Relaxed crystal structures

CsMnAs (P4/nmm), relaxed in PBE:
{"group": "P4/nmm", "origin": 2, "cell": {"a": 4.223, "c": 12.692}, "sites": [["Mn", "2a", 0.75, 0.25, 0], ["As", "2c", 0.25, 0.25, 0.1096], ["Cs", "2c", 0.25, 0.25, 0.7352]]}

CsMn4As3 (P4/mmm), relaxed in PBE:
{"group": "P4/mmm", "cell": {"a": 4.121, "c": 10.606}, "sites": [["Cs", "1a", 0, 0, 0], ["Mn", "4i", 0, 0.5, 0.3597], ["As", "1b", 0, 0, 0.5], ["As", "2h", 0.5, 0.5, 0.2279]]}

CsFeS2 (Immm), relaxed in PBE:
{"group": "Immm", "cell": {"a": 7.191, "b": 12.493, "c": 5.303}, "sites": [["Cs", "4g", 0, 0.3293, 0], ["Fe", "4i", 0, 0, 0.2489], ["S", "4e", 0.2455, 0, 0], ["S", "4h", 0, 0.1421, 0.5]]}

CsMnFeS3 (C2221), relaxed in PBE:
{"group": "C222_1", "cell": {"a": 9.758, "b": 12.277, "c": 5.405}, "sites": [["Cs", "4b", 0, 0.6743, 0.25], ["Fe", "4a", 0.1407, 0, 0], ["Mn", "4a", 0.8597, 0, 0], ["S", "4b", 0, 0.1039, 0.25], ["S", "8c", 0.2672, 0.9018, 0.2486]]}

Cs2CoS2 (Ibam), relaxed in PBE:
{"group": "Ibam", "cell": {"a": 7.403, "b": 13.913, "c": 6.25}, "sites": [["Cs", "8j", 0.1714, 0.3522, 0], ["Co", "4a", 0, 0, 0.25], ["S", "8j", 0.1589, 0.0887, 0]]}

CsFeS2 (I-4m2), relaxed in PBE:
{"group": "I-4m2", "cell": {"a": 3.84, "c": 14.003}, "sites": [["Cs", "2a", 0, 0, 0], ["Fe", "2c", 0, 0.5, 0.25], ["S", "4e", 0, 0, 0.3343]]}

CsMn2AsS (I4mm), relaxed in PBE:
{"group": "I4mm", "cell": {"a": 4.055, "c": 14.915}, "sites": [["Cs", "2a", 0, 0, 0.012], ["Mn", "4b", 0, 0.5, 0.2588], ["As", "2a", 0, 0, 0.3555], ["S", "2a", 0, 0, 0.6731]]}

CsMn2AsS (Cmcm), relaxed in PBE:
{"group": "Cmcm", "cell": {"a": 5.745, "b": 14.988, "c": 5.744}, "sites": [["Cs", "4c", 0, 0.75, 0.25], ["Mn", "8e", 0.2504, 0, 0], ["As", "4c", 0, 0.0964, 0.25], ["S", "4c", 0, 0.4155, 0.25]]}

Cs3MnFeS4 (P1), relaxed in PBE:
{"group": "P1", "cell": {"a": 7.591, "b": 9.474, "c": 5.529, "alpha": 72.99, "beta": 90.11, "gamma": 123.46}, "sites": [["Mn", "1a", 0, 0, 0.25], ["Fe", "1a", 0.0016, 0, 0.7509], ["S", "1a", 0.2849, 0.0957, 0.9508], ["S", "1a", 0.708, 0.8885, 0.0494], ["S", "1a", 1.0757, 0.2306, 0.39], ["S", "1a", -0.0301, 0.7829, 0.6122], ["Cs", "1a", 0.4273, 0.5204, 0.7428], ["Cs", "1a", 0.5509, 0.0825, 0.4602], ["Cs", "1a", 0.1001, 0.6496, 0.1778]]}
